Relaxed structures from a DFT study of these cases:
- In on Si's site with added H near the interface of HfO2/SiO2 on Si0.75Ge0.25(001) strained to Si
- In on Si's site near the interface of HfO2/SiO2 on Si0.75Ge0.25(001) strained to Si

They can include metastable forms and reference structures, such as a clean host or a free molecule. Learned potentials proposed many of the starting structures, and made any amorphous part.

A periodic cell (Ge22H5Hf33InO130Si99, charge -2), relaxed in r2SCAN:
290
Lattice="10.8885 0 0 0 10.8885 0 1.0626 -0.3853 38.1647" pbc="T T T"
O 2.845 2.773 0.049
O 8.315 8.136 0.1
Si 4.049 3.873 0.219
Si 9.477 9.276 0.201
Si 1.602 1.755 0.329
Si 2.005 7.068 0.297
Si 4.08 9.39 0.282
Si 7.209 6.986 0.407
Si 7.51 1.805 0.489
Si 9.148 3.567 0.49
Ge 2.835 0.061 1.535
Si 0.248 8.144 1.489
Si 8.524 0.058 1.627
Si 5.679 2.78 1.584
Si 3.076 5.516 1.631
Ge 5.596 8.186 1.634
Ge 8.309 5.392 1.728
Ge 0.077 2.759 1.766
Si 4.308 1.385 2.92
Ge 1.567 4.221 2.998
Si 9.819 6.791 2.95
Si 1.525 9.523 2.96
Ge 7.035 9.623 2.971
Si 6.913 4.085 3.116
Si 4.34 6.808 3.107
Si 9.775 1.291 3.17
Ge 2.953 2.738 4.337
Ge 8.418 8.156 4.335
Si 5.619 0.056 4.355
Si 8.349 2.712 4.399
Si 0.206 5.52 4.426
Si 2.915 8.202 4.352
Si 5.651 5.464 4.488
Si 0.269 10.842 4.451
Si 6.987 1.373 5.742
Si 4.285 9.565 5.736
Si 1.61 1.367 5.77
Si 4.266 4.109 5.778
Si 9.729 4.103 5.751
Si 7.048 6.811 5.786
Si 1.572 6.863 5.752
Si 9.758 9.518 5.764
Si 2.974 0.05 7.138
Ge 8.372 0.002 7.112
Si 0.222 2.739 7.092
Ge 5.618 2.721 7.129
Ge 2.913 5.487 7.149
Si 8.418 5.482 7.141
Si 5.652 8.179 7.086
Ge 11.077 8.155 7.172
Si 9.792 1.366 8.469
Si 1.525 4.105 8.513
Ge 6.999 4.144 8.517
Si 4.326 6.847 8.51
Si 7.016 9.48 8.483
Ge 1.588 9.583 8.542
Si 4.291 1.374 8.565
Si 9.725 6.794 8.59
Si 5.673 -0.066 9.816
Ge 8.439 2.726 9.849
Si 11.047 0.013 9.906
Si 2.929 2.8 9.859
Si 5.636 5.513 9.901
Si 11.092 5.451 9.936
Ge 2.969 8.176 9.949
Si 8.366 8.187 9.924
Si 7.185 1.15 11.105
Si 1.565 1.404 11.14
Si 4.207 4.237 11.238
Si 9.71 4.118 11.288
Si 6.987 6.841 11.285
Si 1.504 6.861 11.332
Si 4.382 9.558 11.292
Si 9.681 9.568 11.346
H 6.184 2.106 11.685
Ge 2.958 0.091 12.515
Ge 11.058 2.662 12.55
Ge 8.37 5.514 12.685
Si 2.93 5.585 12.652
Si 11.054 8.219 12.717
Si 8.321 -0.007 12.786
Ge 5.683 8.193 12.76
In 5.378 3.039 13.156
Ge 1.601 4.071 13.868
Si 1.635 9.614 13.899
Si 9.735 1.337 14.06
Si 9.742 6.846 14.121
Si 4.227 6.88 14.172
Si 4.139 1.165 14.268
Si 7.174 4.297 14.353
Ge 7.028 9.566 14.353
Si 0.483 0.179 15.322
Si 2.535 2.453 15.294
Si 10.994 5.226 15.251
Si 8.819 3.02 15.395
Si 3.218 8.697 15.362
Si 5.882 5.872 15.517
Si 5.014 10.291 15.496
Si 8.257 7.906 15.651
O 1.331 1.484 15.847
O 9.999 4.062 15.914
O 6.937 7.017 16.025
H 0.892 5.877 16.325
O 3.017 3.299 16.602
O 8.245 2.209 16.704
O 11.164 10.202 16.716
O 2.424 8.57 16.838
O 5.12 5.44 16.901
H 5.274 10.673 16.915
O 8.944 8.12 17.142
Si 1.266 9.341 17.69
O 6.482 3.554 18.05
Si 7.87 2.727 18.185
Si 2.59 3.382 18.153
O 10.04 5.922 18.165
O 1.075 3.986 18.301
Si 5.321 4.656 18.284
Si 9.791 7.511 18.384
O 11.219 8.265 18.463
O 9.218 3.49 18.718
O 2.697 1.909 18.788
O 3.837 4.218 18.805
Si 10.502 4.509 18.834
O 1.986 10.268 18.812
O 7.444 1.508 19.137
O 5.955 5.566 19.47
Si 2.076 0.74 19.693
O 8.983 7.718 19.809
O 0.567 1.245 20.053
O 6.663 10.06 20.136
Si 7.531 0.533 20.41
O 10.714 4.778 20.407
O 9.127 0.239 20.586
Si 6.377 5.172 20.983
O 2.922 0.546 21.052
Si 10.384 1.014 21.213
O 7.817 4.512 21.264
Si 9.182 7.973 21.4
Hf 5.987 8.786 21.464
O 5.27 4.14 21.605
O 6.371 6.643 21.689
O 7.086 1.191 21.807
O 3.238 5.734 21.841
O 10.354 8.935 21.755
O 10.027 2.404 22.049
Hf 9.706 4.449 22.002
O 4.134 8.208 22.025
O 7.842 8.557 22.222
O 2.838 3.122 22.332
O 9.309 6.568 22.262
O 1.537 7.678 22.315
Si 3.877 4.342 22.366
O 11.021 0.261 22.502
Si 3.003 7.169 22.533
O 5.405 10.244 22.73
Hf 3.147 1.021 22.97
O 11.277 4.795 23.318
Hf 0.683 9.219 23.289
O 2.573 9.934 23.446
Hf 7.565 6.625 23.507
Hf 6.591 0.827 23.696
O 4.927 1.945 23.717
O 1.567 1.795 23.899
O 3.833 4.569 24.026
O 6.449 4.995 23.987
Hf 10.42 1.523 24.12
O 8.841 4.855 24.124
O 8.4 1.978 24.161
O 3.335 7.191 24.207
O 5.864 7.602 24.209
Hf 1.833 3.803 24.345
Hf 4.425 9.188 24.292
O 11.448 7.817 24.822
Hf 10.416 6.021 24.897
O 10.623 10.586 24.9
O 8.717 7.45 24.952
O 6.196 10.131 25.061
O 3.7 0.328 25.195
Hf 7.476 3.59 25.173
Hf 5.022 5.915 25.152
O 10.977 3.058 25.423
O 1.364 5.471 25.63
O 6.567 1.663 25.702
Hf 4.507 2.194 25.838
O 2.681 3.009 26.087
O 5.569 4.01 26.113
Hf 2.136 7.309 26.178
O 3.698 8.755 26.193
O 6.683 6.271 26.481
O 3.74 6.017 26.676
O 8.574 9.773 26.687
O 9.781 5.992 26.772
Hf 6.758 -0.249 26.926
Hf 8.278 7.596 26.944
O 1.435 0.766 27.019
O 1.259 9.111 27.029
Hf 10.493 10.406 26.952
O 7.982 3.754 27.062
Hf 3.013 10.472 27.052
O 9.907 1.444 27.195
Hf 0.921 2.704 27.32
O 4.703 0.889 27.501
O 6.498 8.787 27.722
Hf 6.491 4.913 28.047
O 1.922 6.895 28.235
O 9.956 7.95 28.176
O 7.258 1.127 28.355
O 10.37 3.908 28.363
Hf 8.856 2.489 28.528
O 2.211 3.794 28.49
O 4.868 3.711 28.656
Hf 3.371 5.462 28.66
O 8.007 6.167 28.707
Hf 9.939 5.85 28.9
O 5.209 6.395 29.008
O 2.745 9.715 29.025
O 10.6 10.33 29.039
Hf 0.818 8.507 29.134
Hf 5.573 1.884 29.326
O 0.906 1.862 29.512
Hf 5.754 8.322 29.544
O 7.277 3.467 29.551
O 5.394 10.474 29.803
O 3.709 1.499 30.036
O 11.044 6.934 30.272
O 9.259 1.878 30.429
Hf 2.343 2.964 30.356
O 2.881 5.116 30.547
O 7.369 8.195 30.529
Hf 10.882 0.486 30.741
Hf 3.593 10.356 30.667
O 9.518 4.657 30.895
O 4.387 8.465 31.046
O 0.899 9.355 31.048
O 5.832 2.501 31.381
Hf 7.904 3.235 31.54
O 1.935 0.848 31.753
O 1.036 3.676 31.81
Si 10.555 4.491 32.112
Si 7.694 8.398 32.096
O 3.485 3.372 32.225
O 7.056 4.926 32.219
Hf 11.147 7.86 32.297
O 9.861 0.092 32.434
O 2.372 7.203 32.417
O 9.153 7.838 32.365
O 7.443 9.947 32.463
Hf 2.49 5.173 32.616
Si 4.82 2.593 32.66
O 7.782 1.7 32.778
O 11.215 5.802 32.776
O 6.482 7.586 32.913
O 3.197 9.829 32.854
O 4.251 1.107 33.027
Si 8.386 0.243 33.074
Si 2.737 0.468 33.14
O 4.709 5.936 33.092
Hf 4.035 7.942 33.112
O 9.737 3.575 33.212
Si 6.358 5.93 33.241
O 5.43 3.311 33.993
O 11.18 8.717 34.084
O 1.912 0.774 34.456
O 2.428 5.183 34.576
O 8.24 0.056 34.695
O 7.172 5.827 34.651
Si 9.962 3.424 34.875
O 3.398 7.598 34.967
O 11.493 2.875 35.198
O 8.77 2.494 35.406
O 9.622 4.905 35.411
O 9.244 7.46 35.382
O 3.473 2.539 35.46
Si 5.1 2.794 35.525
Si 10.742 8.131 35.517
Si 1.943 1.955 35.582
Si 8.474 6.052 35.615
Si 2.424 6.434 35.6
Si 7.788 1.227 35.715
O 6.176 1.557 35.656
O 11.801 6.96 35.862
O 5.436 3.795 36.766
O 10.81 9.205 36.76
O 1.854 1.264 37.039
O 2.834 5.864 37.064
O 7.859 5.979 37.111
O 8.118 0.756 37.209
H 5.797 9.573 37.236
H 10.707 3.616 37.333
O 4.028 7.91 37.955

A periodic cell (Ge22H5Hf33InO130Si99), relaxed in HSE06:
290
Lattice="10.8885 0 0 0 10.8885 0 1.0626 -0.3853 38.1647" pbc="T T T"
O 2.841 2.766 0.091
O 8.312 8.14 0.142
Si 4.044 3.862 0.222
Si 9.477 9.271 0.202
Si 1.598 1.746 0.331
Si 2.001 7.068 0.29
Si 4.07 9.395 0.277
Si 7.206 6.987 0.404
Si 7.5 1.803 0.491
Si 9.136 3.567 0.493
Ge 2.83 0.059 1.543
Si 0.246 8.142 1.492
Si 8.516 0.052 1.629
Si 5.674 2.78 1.597
Si 3.07 5.512 1.628
Ge 5.585 8.185 1.629
Ge 8.303 5.392 1.733
Ge 0.064 2.754 1.764
Si 4.3 1.385 2.925
Si 9.814 6.795 2.95
Ge 1.557 4.219 2.984
Si 1.516 9.523 2.961
Ge 7.021 9.619 2.961
Si 6.905 4.091 3.121
Si 4.332 6.805 3.103
Si 9.764 1.29 3.169
Ge 2.935 2.742 4.338
Ge 8.408 8.164 4.333
Si 5.617 0.057 4.353
Si 8.335 2.713 4.402
Si 0.201 5.513 4.42
Si 2.908 8.203 4.353
Si 5.647 5.471 4.5
Si 0.257 10.84 4.46
Si 6.981 1.368 5.742
Si 9.72 4.099 5.74
Si 1.563 6.86 5.74
Si 4.284 9.566 5.728
Si 1.594 1.369 5.776
Si 4.255 4.109 5.772
Si 7.044 6.826 5.795
Si 9.743 9.52 5.768
Si 2.966 0.042 7.14
Ge 8.362 0.006 7.131
Ge 5.61 2.718 7.125
Si 11.079 2.729 7.097
Ge 2.902 5.489 7.144
Si 8.415 5.475 7.145
Si 5.663 8.217 7.099
Ge 11.07 8.149 7.167
Si 9.762 1.377 8.503
Si 1.485 4.112 8.484
Ge 7.009 4.118 8.511
Si 4.314 6.882 8.479
Si 7.003 9.519 8.528
Ge 1.574 9.575 8.534
Si 4.292 1.364 8.56
Si 9.717 6.797 8.591
Si 2.866 2.775 9.798
Si 5.66 5.557 9.835
Si 5.686 -0.003 9.895
Si 11.049 0.004 9.913
Ge 8.386 2.704 9.918
Si 11.087 5.447 9.943
Si 8.362 8.186 9.934
Ge 2.964 8.185 9.954
Si 1.562 1.392 11.149
Si 4.13 4.307 11.065
Si 7.098 1.234 11.283
Si 9.71 4.106 11.287
Si 1.552 6.812 11.331
Si 6.99 6.834 11.287
Si 4.384 9.56 11.294
Si 9.743 9.499 11.355
H 5.033 3.332 11.744
Ge 2.964 0.084 12.531
Ge 11.055 2.648 12.556
Si 8.38 -0.067 12.748
Si 2.974 5.537 12.68
Ge 8.372 5.502 12.692
Si 11.108 8.159 12.723
Ge 5.687 8.183 12.755
In 5.974 2.428 13.202
Ge 1.611 4.043 13.864
Si 1.646 9.59 13.899
Si 9.739 1.311 14.062
Si 9.754 6.831 14.122
Si 4.253 6.863 14.175
Si 4.146 1.144 14.297
Ge 7.047 9.533 14.334
Si 7.177 4.279 14.356
Si 0.499 0.165 15.319
Si 2.557 2.457 15.308
Si 11.015 5.215 15.252
Si 8.839 3.018 15.402
Si 3.227 8.668 15.363
Si 5.88 5.838 15.528
Si 5.031 10.249 15.499
Si 8.264 7.884 15.658
O 1.374 1.454 15.819
O 10.037 4.037 15.894
O 6.97 6.956 16
H 0.913 5.87 16.32
O 3.007 3.313 16.608
O 8.255 2.211 16.701
O 11.181 10.192 16.704
O 2.436 8.563 16.83
O 5.118 5.43 16.907
H 5.303 10.612 16.919
O 8.944 8.114 17.138
Si 1.277 9.335 17.686
O 6.486 3.547 18.034
Si 7.877 2.731 18.184
Si 2.584 3.39 18.163
O 10.049 5.93 18.157
O 1.078 4.004 18.305
Si 5.326 4.643 18.292
Si 9.798 7.514 18.385
O 11.227 8.263 18.446
O 9.218 3.506 18.7
O 2.674 1.911 18.776
O 3.844 4.206 18.807
Si 10.503 4.52 18.836
O 1.997 10.267 18.797
O 7.459 1.514 19.135
O 5.964 5.552 19.468
Si 2.063 0.738 19.678
O 9.002 7.733 19.808
O 11.438 1.22 20.04
O 6.652 10.078 20.138
Si 7.519 0.548 20.416
O 10.702 4.782 20.405
O 9.109 0.249 20.616
O 2.912 0.554 21.033
Si 6.373 5.179 20.989
Si 10.382 1.015 21.215
O 7.808 4.525 21.284
Si 9.184 7.979 21.402
Hf 5.986 8.794 21.459
O 5.261 4.157 21.609
O 6.361 6.655 21.68
O 7.054 1.209 21.803
O 3.232 5.756 21.838
O 10.343 8.94 21.785
O 10.035 2.407 22.049
Hf 9.7 4.457 22.004
O 4.144 8.223 22.05
O 7.835 8.554 22.211
O 2.837 3.142 22.335
O 9.303 6.571 22.255
O 1.548 7.705 22.316
Si 3.869 4.365 22.362
O 11.034 0.272 22.5
Si 3.005 7.186 22.539
O 5.403 10.253 22.742
Hf 3.124 1.029 22.94
O 11.265 4.8 23.324
Hf 0.689 9.231 23.297
Hf 7.562 6.631 23.5
O 2.585 9.954 23.452
Hf 6.568 0.842 23.69
O 4.878 1.93 23.739
O 1.575 1.813 23.887
O 3.824 4.595 24.016
O 6.456 5.003 23.994
Hf 10.426 1.537 24.112
O 8.842 4.861 24.12
O 8.397 1.981 24.163
O 3.336 7.206 24.211
O 5.866 7.602 24.222
Hf 1.83 3.824 24.346
Hf 4.434 9.187 24.292
O 11.451 7.824 24.827
Hf 10.412 6.03 24.897
O 10.627 10.607 24.898
O 8.715 7.437 24.954
O 6.209 10.148 25.058
O 3.702 0.325 25.233
Hf 7.487 3.602 25.18
Hf 5.028 5.91 25.157
O 10.993 3.055 25.424
O 1.362 5.478 25.625
O 6.565 1.67 25.69
Hf 4.526 2.182 25.87
O 2.703 2.999 26.059
O 5.572 4 26.098
Hf 2.144 7.31 26.175
O 3.697 8.768 26.191
O 6.687 6.259 26.494
O 3.742 6.019 26.674
O 8.597 9.76 26.687
O 9.776 5.99 26.773
Hf 6.814 -0.253 26.919
O 1.446 0.764 27.02
Hf 8.288 7.573 26.95
O 1.269 9.113 27.037
Hf 10.516 10.42 26.952
O 7.974 3.745 27.075
Hf 3.009 10.463 27.075
O 9.919 1.447 27.207
Hf 0.926 2.701 27.325
O 4.683 0.89 27.51
O 6.494 8.813 27.723
Hf 6.5 4.909 28.062
O 1.932 6.894 28.232
O 9.963 7.925 28.187
O 7.251 1.13 28.345
O 10.376 3.904 28.364
Hf 8.862 2.489 28.542
O 2.23 3.777 28.483
O 4.897 3.672 28.633
Hf 3.367 5.46 28.656
O 8.013 6.164 28.711
Hf 9.946 5.847 28.91
O 5.206 6.387 29.009
O 2.761 9.708 29.036
O 10.611 10.319 29.031
Hf 0.821 8.501 29.138
Hf 5.585 1.873 29.362
O 0.912 1.858 29.519
O 7.287 3.455 29.571
Hf 5.759 8.324 29.552
O 5.395 10.473 29.809
O 3.721 1.497 30.058
O 11.056 6.925 30.273
O 9.258 1.861 30.43
Hf 2.347 2.959 30.363
O 2.885 5.094 30.538
O 7.371 8.206 30.533
Hf 10.883 0.474 30.743
Hf 3.601 10.356 30.683
O 9.534 4.637 30.913
O 0.892 9.346 31.044
O 4.404 8.472 31.056
O 5.846 2.482 31.402
Hf 7.92 3.227 31.559
O 1.938 0.833 31.76
O 1.055 3.673 31.822
Si 10.575 4.481 32.126
Si 7.707 8.396 32.099
O 3.501 3.373 32.221
O 7.065 4.911 32.241
Hf 11.154 7.85 32.299
O 9.871 0.085 32.436
O 2.391 7.2 32.419
O 9.165 7.834 32.358
O 7.459 9.94 32.48
Hf 2.508 5.174 32.617
Si 4.821 2.584 32.669
O 7.805 1.693 32.793
O 11.234 5.796 32.774
O 6.5 7.578 32.912
O 3.206 9.827 32.859
O 4.243 1.105 33.036
Si 8.403 0.235 33.084
Si 2.736 0.46 33.148
O 4.726 5.94 33.102
Hf 4.05 7.94 33.12
O 9.764 3.571 33.232
Si 6.373 5.929 33.248
O 5.423 3.296 34.005
O 11.184 8.701 34.091
O 1.912 0.77 34.463
O 2.435 5.189 34.577
O 8.256 0.05 34.706
O 7.184 5.832 34.659
Si 9.977 3.416 34.89
O 3.414 7.598 34.975
O 11.503 2.869 35.231
O 8.79 2.482 35.422
O 9.623 4.891 35.432
O 9.261 7.446 35.403
O 3.48 2.516 35.486
Si 5.104 2.775 35.531
Si 10.754 8.122 35.522
Si 1.949 1.941 35.591
Si 8.483 6.045 35.619
Si 2.439 6.438 35.596
Si 7.8 1.223 35.714
O 6.19 1.551 35.663
O 11.823 6.968 35.882
O 5.435 3.769 36.781
O 10.809 9.194 36.771
O 1.861 1.246 37.049
O 2.845 5.866 37.065
O 7.865 5.98 37.117
O 8.113 0.763 37.219
H 5.787 9.581 37.236
H 10.692 3.615 37.339
O 4.014 7.919 37.971

A periodic cell (Ge22H5Hf33InO130Si99, charge -1, net moment 1 μB), relaxed in HSE06:
290
Lattice="10.8885 0 0 0 10.8885 0 1.0626 -0.3853 38.1647" pbc="T T T"
O 2.84 2.749 0.074
O 8.31 8.122 0.126
Si 4.04 3.848 0.231
Si 9.472 9.258 0.21
Si 1.596 1.732 0.337
Si 1.996 7.056 0.297
Si 4.065 9.378 0.284
Si 7.201 6.975 0.411
Si 7.495 1.788 0.498
Si 9.13 3.55 0.498
Ge 2.825 0.042 1.549
Si 0.241 8.128 1.5
Si 8.507 0.036 1.636
Si 5.67 2.763 1.604
Si 3.061 5.497 1.634
Ge 5.58 8.17 1.637
Ge 8.296 5.375 1.736
Ge 0.062 2.739 1.768
Si 4.298 1.367 2.931
Ge 1.551 4.202 2.994
Si 9.809 6.774 2.954
Si 1.511 9.508 2.972
Ge 7.016 9.603 2.971
Si 6.9 4.076 3.13
Si 4.325 6.789 3.112
Si 9.76 1.274 3.174
Ge 2.935 2.725 4.342
Ge 8.4 8.139 4.334
Si 5.611 0.038 4.365
Si 8.335 2.701 4.411
Si 0.197 5.5 4.431
Si 2.902 8.186 4.367
Si 5.634 5.45 4.511
Si 0.251 10.824 4.47
Si 6.975 1.357 5.746
Si 4.278 9.548 5.747
Si 1.596 1.355 5.779
Si 4.239 4.093 5.79
Si 9.719 4.086 5.756
Si 1.56 6.841 5.758
Si 7.032 6.81 5.8
Si 9.739 9.487 5.768
Ge 8.354 -0.025 7.116
Si 0.214 2.726 7.105
Ge 5.604 2.703 7.135
Si 5.648 8.185 7.117
Si 2.962 0.034 7.153
Ge 2.884 5.467 7.178
Si 8.403 5.466 7.152
Ge 11.063 8.126 7.185
Si 9.782 1.341 8.456
Si 1.48 4.092 8.547
Ge 6.992 4.12 8.517
Si 4.315 6.839 8.516
Si 6.991 9.504 8.524
Ge 1.573 9.559 8.542
Si 4.282 1.359 8.578
Si 9.706 6.771 8.611
Ge 8.377 2.638 9.833
Si 5.681 -0.018 9.893
Si 11.052 0.003 9.911
Si 2.922 2.804 9.859
Si 5.624 5.492 9.902
Si 8.356 8.188 9.93
Si 11.017 5.397 10.001
Ge 2.947 8.156 9.965
Si 1.59 1.386 11.133
Si 4.242 4.186 11.248
Si 7.057 1.271 11.27
Si 1.503 6.803 11.338
Si 6.971 6.846 11.268
Si 4.367 9.553 11.289
Si 9.564 3.978 11.401
Si 9.71 9.531 11.351
H 8.421 3.228 12.318
Ge 2.982 0.105 12.537
Ge 11.1 2.628 12.559
Si 2.966 5.553 12.65
Si 8.35 -0.017 12.74
Si 11.096 8.202 12.71
In 5.691 2.772 12.805
Ge 8.333 5.598 12.758
Ge 5.68 8.19 12.751
Ge 1.614 4.067 13.864
Si 1.644 9.616 13.885
Si 9.741 1.33 14.053
Si 9.77 6.895 14.139
Si 4.237 1.243 14.211
Si 4.233 6.882 14.169
Si 7.08 4.264 14.299
Ge 7.039 9.559 14.316
Si 10.985 5.221 15.23
Si 0.503 0.189 15.306
Si 2.592 2.461 15.267
Si 8.774 3.039 15.344
Si 3.238 8.716 15.34
Si 5.033 10.324 15.447
Si 5.875 5.855 15.511
Si 8.25 7.915 15.656
O 1.422 1.448 15.806
O 9.955 4.079 15.86
O 6.971 6.968 16.004
H 0.877 5.846 16.322
O 3.03 3.305 16.593
O 8.217 2.239 16.671
O 11.185 10.22 16.705
O 2.456 8.602 16.824
O 5.118 5.461 16.911
H 5.303 10.676 16.872
O 8.923 8.141 17.154
Si 1.283 9.353 17.666
Si 2.584 3.399 18.131
O 6.468 3.556 18.07
Si 7.866 2.744 18.155
O 10.043 5.946 18.165
O 1.07 4.005 18.28
Si 5.31 4.664 18.281
Si 9.8 7.534 18.37
O 11.232 8.276 18.431
O 9.209 3.515 18.685
O 2.671 1.93 18.778
O 3.827 4.226 18.801
Si 10.497 4.524 18.805
O 1.989 10.273 18.807
O 7.479 1.518 19.12
O 5.942 5.571 19.473
Si 2.057 0.752 19.663
O 9.016 7.749 19.812
O 11.434 1.238 20.038
O 6.656 10.09 20.137
Si 7.521 0.565 20.403
O 10.701 4.768 20.386
O 9.105 0.255 20.637
O 2.905 0.572 21.027
Si 6.364 5.185 20.98
Si 10.384 1.025 21.213
O 7.803 4.542 21.29
Si 9.186 7.986 21.401
Hf 5.989 8.795 21.439
O 5.259 4.159 21.613
O 6.35 6.657 21.686
O 7.043 1.228 21.79
O 3.232 5.767 21.839
O 10.332 8.953 21.811
Hf 9.704 4.466 21.981
O 10.034 2.414 22.057
O 4.148 8.234 22.067
O 7.829 8.551 22.206
O 2.827 3.155 22.336
O 9.31 6.578 22.258
O 1.548 7.718 22.316
Si 3.865 4.374 22.359
O 11.049 0.285 22.497
Si 3.005 7.195 22.54
O 5.417 10.25 22.733
Hf 3.114 1.039 22.924
O 11.262 4.807 23.319
Hf 0.692 9.244 23.3
Hf 7.559 6.626 23.49
O 2.59 9.965 23.452
Hf 6.565 0.85 23.673
O 4.871 1.93 23.731
O 1.575 1.823 23.892
O 3.823 4.6 24.015
O 6.452 5.001 23.997
Hf 10.425 1.548 24.104
O 8.838 4.865 24.123
O 8.394 1.983 24.161
O 3.332 7.209 24.213
O 5.866 7.599 24.23
Hf 1.828 3.832 24.341
Hf 4.44 9.19 24.283
O 11.449 7.833 24.827
Hf 10.408 6.038 24.887
O 8.709 7.44 24.95
O 10.627 10.617 24.895
O 6.21 10.154 25.05
O 3.703 0.329 25.241
Hf 7.487 3.605 25.178
Hf 5.026 5.913 25.158
O 10.99 3.061 25.423
O 1.358 5.486 25.621
O 6.559 1.675 25.683
Hf 4.522 2.183 25.862
O 2.701 3.007 26.058
O 5.571 4.003 26.103
Hf 2.143 7.316 26.172
O 3.697 8.772 26.187
O 6.684 6.263 26.498
O 3.738 6.022 26.673
O 8.598 9.764 26.683
O 9.773 5.996 26.767
Hf 6.816 -0.246 26.908
Hf 8.287 7.575 26.944
Hf 10.518 10.425 26.948
O 1.447 0.768 27.02
O 1.27 9.118 27.036
O 7.973 3.749 27.074
Hf 3.012 10.467 27.073
O 9.919 1.451 27.207
Hf 0.926 2.705 27.319
O 4.683 0.899 27.511
O 6.49 8.824 27.72
Hf 6.498 4.911 28.061
O 1.932 6.899 28.23
O 9.961 7.929 28.184
O 7.25 1.135 28.34
O 10.375 3.908 28.36
Hf 8.862 2.493 28.54
O 2.227 3.782 28.48
O 4.894 3.68 28.64
Hf 3.367 5.464 28.655
O 8.013 6.165 28.709
Hf 9.945 5.852 28.905
O 5.204 6.394 29.007
O 2.762 9.711 29.038
O 10.611 10.323 29.028
Hf 0.819 8.503 29.137
Hf 5.584 1.875 29.36
O 0.91 1.862 29.517
Hf 5.755 8.331 29.548
O 7.286 3.456 29.57
O 5.396 10.482 29.812
O 3.718 1.502 30.054
O 11.055 6.926 30.269
O 9.258 1.863 30.427
Hf 2.346 2.964 30.359
O 2.882 5.097 30.536
O 7.367 8.206 30.528
Hf 10.882 0.476 30.741
Hf 3.601 10.362 30.685
O 9.532 4.638 30.91
O 0.887 9.347 31.043
O 4.404 8.477 31.054
O 5.842 2.485 31.401
Hf 7.918 3.229 31.559
O 1.935 0.832 31.756
O 1.052 3.673 31.82
Si 10.572 4.481 32.125
Si 7.704 8.395 32.094
O 3.499 3.374 32.218
O 7.062 4.913 32.236
O 9.162 7.832 32.347
Hf 11.152 7.852 32.303
O 9.868 0.086 32.431
O 2.388 7.201 32.415
O 7.458 9.939 32.472
Hf 2.505 5.174 32.617
Si 4.818 2.585 32.669
O 7.802 1.69 32.783
O 11.231 5.797 32.771
O 6.499 7.578 32.909
O 3.201 9.826 32.857
O 4.24 1.102 33.023
Si 8.401 0.234 33.081
Si 2.731 0.46 33.147
O 4.724 5.941 33.097
Hf 4.046 7.939 33.122
O 9.76 3.569 33.228
Si 6.371 5.929 33.248
O 5.419 3.294 34.005
O 11.173 8.703 34.09
O 1.907 0.768 34.459
O 2.437 5.188 34.572
O 8.251 0.048 34.7
O 7.18 5.83 34.657
Si 9.973 3.412 34.892
O 3.41 7.594 34.97
O 11.501 2.865 35.222
O 8.784 2.476 35.41
O 9.617 4.888 35.425
O 9.254 7.441 35.393
O 3.476 2.511 35.474
Si 5.1 2.77 35.535
Si 10.746 8.119 35.525
Si 1.946 1.936 35.595
Si 8.477 6.042 35.624
Si 2.435 6.433 35.6
Si 7.796 1.217 35.716
O 6.186 1.544 35.652
O 11.816 6.96 35.863
O 5.432 3.76 36.782
O 10.806 9.184 36.773
O 1.859 1.237 37.045
O 2.835 5.859 37.063
O 7.858 5.973 37.115
O 8.112 0.756 37.215
H 5.78 9.564 37.24
H 10.676 3.59 37.336
O 4.013 7.901 37.965
